Relaxed surfaces of PbZrO3 (Pbam)

Miller indices refer to the conventional cell with roughly a = 5.9 Å, b = 11.8 Å, c = 8.2 Å. A slab's termination, or an adsorbate's site, needn't be the most stable one. Unless it was free, the lattice is the bulk crystal's, which may come from another functional.

A (001) slab (48 O, 16 Pb and 16 Zr atoms), relaxed in r2SCAN:
80
Lattice="5.9157 0 0 0 11.8262 0 0 0 31.4416" pbc="T T F"
O 4.207 1.961 7.504
O 1.249 3.952 7.504
Pb 1.924 1.737 7.555
Pb 4.882 4.176 7.555
O 0.042 5.998 9.209
O 3 11.741 9.209
O 0.165 0.064 9.341
O 3.123 5.849 9.341
Zr 4.516 1.32 9.409
Zr 1.558 4.593 9.409
O 2.609 2.737 9.623
O 5.566 3.176 9.623
Zr 4.495 7.324 9.737
Zr 1.537 10.415 9.737
O 0.093 8.872 9.937
O 3.051 8.867 9.937
Pb 1.771 1.663 11.503
Pb 4.728 4.25 11.503
O 4.173 1.343 11.562
O 1.215 4.57 11.562
O 4.671 6.982 11.634
Pb 1.363 7.56 11.605
Pb 4.321 10.18 11.605
O 1.713 10.757 11.634
O 0.096 8.838 13.264
O 3.053 8.901 13.264
O 2.707 2.774 13.533
O 5.665 3.139 13.533
Zr 4.499 1.426 13.622
Zr 1.541 4.487 13.622
Zr 4.419 7.377 13.718
Zr 1.461 10.362 13.718
O 0.072 0.053 13.84
O 3.03 5.86 13.84
O 0.049 5.949 14.021
O 3.007 11.791 14.021
Pb 1.762 1.498 15.52
Pb 4.72 4.415 15.52
O 4.289 1.848 15.718
O 1.331 4.065 15.718
O 4.584 7.761 15.724
O 1.627 9.978 15.724
Pb 1.196 7.411 15.922
Pb 4.154 10.328 15.922
O 2.908 0.035 17.421
O 5.866 5.878 17.421
O 2.886 5.967 17.602
O 5.844 11.773 17.602
Zr 4.455 1.464 17.723
Zr 1.497 4.449 17.723
Zr 4.374 7.339 17.82
Zr 1.416 10.4 17.82
O 0.251 8.687 17.909
O 3.209 9.052 17.909
O 2.862 2.925 18.177
O 5.82 2.988 18.177
O 4.203 1.069 19.807
Pb 1.595 1.647 19.836
Pb 4.553 4.267 19.836
O 1.245 4.844 19.807
O 4.7 7.256 19.88
Pb 1.187 7.576 19.938
Pb 4.145 10.163 19.938
O 1.743 10.483 19.88
O 2.865 2.959 21.505
O 5.823 2.954 21.505
Zr 4.378 1.411 21.705
Zr 1.421 4.502 21.705
O 0.349 8.65 21.818
O 3.307 9.089 21.818
Zr 4.358 7.233 22.032
Zr 1.4 10.506 22.032
O 2.793 5.977 22.1
O 5.751 11.762 22.1
O 2.916 0.085 22.233
O 5.874 5.828 22.233
Pb 1.034 7.65 23.886
O 4.667 7.874 23.937
O 1.709 9.866 23.937
Pb 3.991 10.089 23.886

A (001) slab (48 O, 16 Pb and 16 Zr atoms), relaxed in r2SCAN with the first 38 atoms held:
80
Lattice="5.9157 0 0 0 11.8262 0 0 0 29.6294" pbc="T T F"
Pb 1.812 1.468 11.61
O 4.279 1.838 11.61
O 1.322 4.075 11.61
Pb 4.77 4.445 11.61
Pb 1.146 7.381 11.61
O 4.594 7.751 11.61
O 1.636 9.988 11.61
Pb 4.104 10.358 11.61
O 2.958 0 13.284
O 0 5.913 13.284
O 0 0 13.511
O 2.958 5.913 13.511
Zr 4.497 1.465 13.663
Zr 1.539 4.448 13.663
Zr 4.377 7.378 13.663
Zr 1.419 10.361 13.663
O 2.763 2.817 13.909
O 5.721 3.096 13.909
O 0.195 8.73 13.909
O 3.153 9.009 13.909
O 4.132 1.143 15.721
Pb 1.757 1.537 15.721
Pb 4.714 4.377 15.721
O 1.174 4.77 15.721
O 4.742 7.056 15.721
Pb 1.201 7.45 15.721
Pb 4.159 10.29 15.721
O 1.784 10.683 15.721
O 2.763 2.817 17.533
O 5.721 3.096 17.533
O 0.195 8.73 17.533
O 3.153 9.009 17.533
Zr 4.497 1.465 17.779
Zr 1.539 4.448 17.779
Zr 4.377 7.378 17.779
Zr 1.419 10.361 17.779
O 0 0 17.93
O 2.958 5.913 17.93
Pb 1.811 1.342 7.477
Pb 4.769 4.571 7.477
Pb 1.146 7.255 7.477
Pb 4.104 10.484 7.477
O 4.013 0.958 7.58
O 1.056 4.955 7.58
O 4.86 6.871 7.58
O 1.902 10.868 7.58
O 2.616 2.706 9.277
O 5.574 3.207 9.277
O 0.342 8.619 9.277
O 3.3 9.12 9.277
Zr 4.463 1.479 9.536
Zr 1.505 4.434 9.536
Zr 4.41 7.392 9.536
Zr 1.453 10.347 9.536
O 0 0 9.555
O 2.958 5.913 9.555
O 2.958 0 10.035
O 0 5.913 10.035
O 2.958 0 18.253
O 0 5.913 18.253
O 4.435 1.783 19.858
O 1.477 4.13 19.858
O 4.438 7.696 19.858
O 1.481 10.043 19.858
Pb 1.716 1.332 19.997
Pb 4.674 4.581 19.997
Pb 1.242 7.245 19.997
Pb 4.2 10.495 19.997
O 2.958 0 21.539
O 0 5.913 21.539
O 0 0 21.807
Zr 4.534 1.584 21.797
Zr 1.576 4.329 21.797
O 2.958 5.913 21.807
Zr 4.34 7.497 21.797
Zr 1.382 10.242 21.797
O 2.915 2.855 22.098
O 5.872 3.058 22.098
O 0.043 8.768 22.098
O 3.001 8.971 22.098

A (120) slab (72 O, 24 Pb and 24 Zr atoms), relaxed in r2SCAN with the first 40 atoms held:
120
Lattice="8.2208 0 0 0 16.7284 0 0 0 26.1503" pbc="T T F"
Pb 0 6.503 11.682
Pb 4.11 10.612 11.687
Pb 0 10.7 11.696
Pb 4.11 6.513 11.769
O 2.298 0.239 11.885
O 5.923 0.239 11.885
O 1.901 4.184 11.924
O 6.32 4.184 11.924
O 1.673 12.548 11.924
O 6.547 12.548 11.924
O 2.298 8.129 11.964
O 5.923 8.129 11.964
Pb 4.11 1.855 12.08
Pb 0 1.865 12.167
Pb 0 14.397 12.153
Pb 4.11 14.484 12.162
O 4.11 12.526 13.563
O 0 16.586 13.65
O 2.298 14.678 13.779
O 5.923 14.678 13.779
O 0 7.999 13.872
O 4.11 0.454 14.037
O 1.673 2.092 14.016
O 6.547 2.092 14.016
O 4.11 3.73 13.994
Zr 2.052 4.216 13.963
Zr 6.169 4.216 13.963
Zr 2.052 8.417 13.982
Zr 6.169 8.417 13.982
O 1.901 10.456 14.016
O 6.32 10.456 14.016
Zr 2.052 12.495 14.049
Zr 6.169 12.495 14.049
Zr 2.052 16.696 14.068
Zr 6.169 16.696 14.068
O 0 12.913 14.159
O 2.298 6.235 14.252
O 5.923 6.235 14.252
O 0 4.326 14.381
O 4.11 8.386 14.468
Pb 0 10.116 7.544
Pb 4.11 14.591 7.573
Pb 4.11 2.344 7.769
O 2.613 4.157 7.832
O 5.608 4.157 7.832
Pb 4.11 5.811 7.843
Pb 0 14.897 7.826
O 1.513 16.589 7.823
O 6.708 16.589 7.823
Pb 0 1.624 7.881
Pb 0 6.404 7.931
O 1.447 8.505 7.875
O 6.774 8.505 7.875
Pb 4.11 10.949 7.863
O 2.704 12.75 7.916
O 5.517 12.75 7.916
O 4.11 16.139 9.413
O 0 3.858 9.544
O 2.528 2.056 9.619
O 5.693 2.056 9.619
O 0 11.962 9.57
O 1.568 6.286 9.687
O 6.653 6.286 9.687
Zr 2.031 4.094 9.835
Zr 6.19 4.094 9.835
O 4.11 7.933 9.761
Zr 2.067 8.386 9.789
Zr 6.154 8.386 9.789
O 2.47 10.454 9.849
O 5.751 10.454 9.849
Zr 2.017 12.642 9.836
Zr 6.204 12.642 9.836
Zr 2.1 16.706 9.838
Zr 6.121 16.706 9.838
O 1.586 14.626 9.854
O 6.635 14.626 9.854
O 0 0.503 10
O 4.11 4.826 10.009
O 0 8.605 10.335
O 4.11 12.645 10.389
Pb 4.11 6.407 15.835
Pb 0 6.27 15.918
Pb 4.11 2.343 15.959
Pb 0 2.382 15.962
O 1.991 0.098 16.142
O 6.23 0.098 16.142
O 2.276 3.981 16.108
O 5.944 3.981 16.108
O 2.303 12.573 16.11
O 5.918 12.573 16.11
O 1.823 8.243 16.163
O 6.398 8.243 16.163
Pb 4.11 10.267 16.536
Pb 0 10.333 16.679
Pb 0 14.711 16.738
Pb 4.11 14.784 16.706
O 0 4.198 17.73
O 2.1 10.446 18.05
O 6.121 10.446 18.05
Zr 2.034 0.201 18.119
Zr 6.187 0.201 18.119
Zr 2.088 4.173 18.079
Zr 6.132 4.173 18.079
Zr 2.017 8.181 18.111
Zr 6.204 8.181 18.111
O 4.11 8.422 18.054
O 0 12.547 18.127
Zr 2.117 12.534 18.053
Zr 6.104 12.534 18.053
O 2.056 14.646 18.083
O 6.164 14.646 18.083
O 4.11 16.625 18.241
O 4.11 4.133 18.265
O 0 16.549 18.316
O 1.983 6.229 18.404
O 6.238 6.229 18.404
O 0 8.584 18.388
O 1.97 2.132 18.485
O 6.25 2.132 18.485
O 4.11 12.614 18.468

A (110) slab (48 O, 16 Pb and 16 Zr atoms), relaxed in r2SCAN with the first 33 atoms held:
80
Lattice="8.2208 0 0 0 13.2232 0 0 0 25.2324" pbc="T T F"
Zr 2.052 11.203 10.618
Zr 6.169 11.203 10.618
O 0 11.634 10.59
O 1.901 2.647 11.231
O 6.32 2.647 11.231
O 1.901 9.258 11.231
O 6.32 9.258 11.231
Zr 2.052 7.313 11.845
Zr 6.169 7.313 11.845
O 0 6.882 11.872
Pb 4.11 0.486 12.115
Pb 0 0.523 12.194
O 4.11 7.438 12.315
O 2.298 12.115 12.442
O 5.923 12.115 12.442
O 2.298 5.328 12.791
O 5.923 5.328 12.791
Zr 2.052 3.322 13.155
Zr 6.169 3.322 13.155
O 4.11 2.871 13.338
O 0 3.559 13.517
Pb 0 9.761 13.508
Pb 4.11 9.847 13.489
O 1.673 1.323 13.876
O 6.547 1.323 13.876
O 1.673 7.935 13.876
O 6.547 7.935 13.876
Pb 0 6.109 14.245
O 0 12.311 14.236
Pb 4.11 6.023 14.263
O 4.11 12.999 14.415
Zr 2.052 12.548 14.598
Zr 6.169 12.548 14.598
O 2.47 7.777 7.137
O 5.751 7.777 7.137
Pb 4.11 9.179 7.226
O 4.11 5.525 7.939
O 0 5.948 7.998
Zr 2.105 6.08 8.022
Zr 6.115 6.08 8.022
Pb 0 12.279 8.225
Pb 4.11 12.727 8.352
O 1.524 10.593 8.637
O 6.697 10.593 8.637
O 1.965 3.971 8.671
O 6.255 3.971 8.671
Pb 0 8.965 8.933
O 0 1.805 8.977
O 4.11 1.963 9.006
Zr 1.984 2.057 9.359
Zr 6.236 2.057 9.359
O 2.187 13.203 9.533
O 6.034 13.203 9.533
Pb 4.11 4.527 9.992
O 2.203 6.468 9.954
O 6.018 6.468 9.954
Pb 0 4.76 10.107
O 4.11 11.306 10.157
O 2.332 10.551 14.935
O 5.888 10.551 14.935
O 2.273 3.731 15.384
O 5.948 3.731 15.384
O 4.11 8.402 15.358
Pb 4.11 2.18 15.624
Pb 0 1.753 15.683
O 0 9.21 15.908
Zr 2.084 8.665 15.955
Zr 6.137 8.665 15.955
O 1.95 6.603 16.452
O 6.271 6.603 16.452
O 1.517 13.063 16.457
O 6.704 13.063 16.457
Zr 2.054 4.796 17.022
Zr 6.167 4.796 17.022
Pb 0 11.526 17.251
O 0 4.43 17.434
O 4.11 4.5 17.536
O 2.509 9.561 17.649
O 5.711 9.561 17.649
Pb 4.11 10.959 17.809

A (100) slab (48 O, 16 Pb and 16 Zr atoms), relaxed in r2SCAN:
80
Lattice="8.2208 0 0 0 11.8262 0 0 0 27.4416" pbc="T T F"
O 4.11 7.344 7.371
O 0 7.286 7.453
Zr 2.04 7.222 7.988
Zr 6.181 7.222 7.988
Pb 4.11 10.001 8.085
Pb 0 10.437 8.17
Pb 4.11 1.63 8.887
O 2.221 8.923 8.931
O 5.999 8.923 8.931
O 1.535 11.696 9.193
O 6.686 11.696 9.193
O 2.044 5.924 9.351
O 6.177 5.924 9.351
O 2.466 2.827 9.604
O 5.755 2.827 9.604
Pb 0 1.382 10.235
O 4.11 10.565 10.277
O 0 9.902 10.542
Zr 2.095 4.364 10.771
Zr 6.126 4.364 10.771
Zr 2.034 10.422 10.806
Zr 6.186 10.422 10.806
O 0 4.147 10.963
Pb 4.11 7.395 11.132
O 4.11 4.863 11.225
Pb 0 7.362 11.181
O 2.267 8.777 12.012
O 5.954 8.777 12.012
O 1.819 0.081 12.133
O 6.402 0.081 12.133
O 1.708 5.993 12.29
O 6.513 5.993 12.29
O 2.245 3.222 12.555
O 5.976 3.222 12.555
Pb 0 4.416 13.398
Pb 4.11 4.381 13.513
O 4.11 7.155 13.487
Zr 2.045 1.478 13.628
Zr 6.175 1.478 13.628
O 0 7.803 13.586
Zr 2.045 7.391 13.814
Zr 6.175 7.391 13.814
O 0 1.89 13.856
Pb 4.11 10.294 13.929
O 4.11 1.242 13.955
Pb 0 10.329 14.043
O 2.245 9.135 14.886
O 5.976 9.135 14.886
O 1.708 0.08 15.151
O 6.513 0.08 15.151
O 1.819 5.994 15.309
O 6.402 5.994 15.309
O 2.267 2.863 15.43
O 5.954 2.863 15.43
O 4.11 10.776 16.217
Pb 0 1.449 16.26
Pb 4.11 1.482 16.309
O 0 10.06 16.478
Zr 2.034 4.509 16.636
Zr 6.186 4.509 16.636
Zr 2.095 10.278 16.671
Zr 6.126 10.278 16.671
O 0 3.989 16.899
O 4.11 4.652 17.165
Pb 0 7.295 17.206
O 2.466 8.74 17.838
O 5.755 8.74 17.838
O 2.044 0.011 18.091
O 6.177 0.011 18.091
O 1.535 5.783 18.249
O 6.686 5.783 18.249
O 2.221 3.01 18.511
O 5.999 3.01 18.511
Pb 4.11 7.543 18.555
Pb 0 4.524 19.271
Pb 4.11 4.088 19.356
Zr 2.04 1.309 19.453
Zr 6.181 1.309 19.453
O 0 1.373 19.989
O 4.11 1.431 20.071
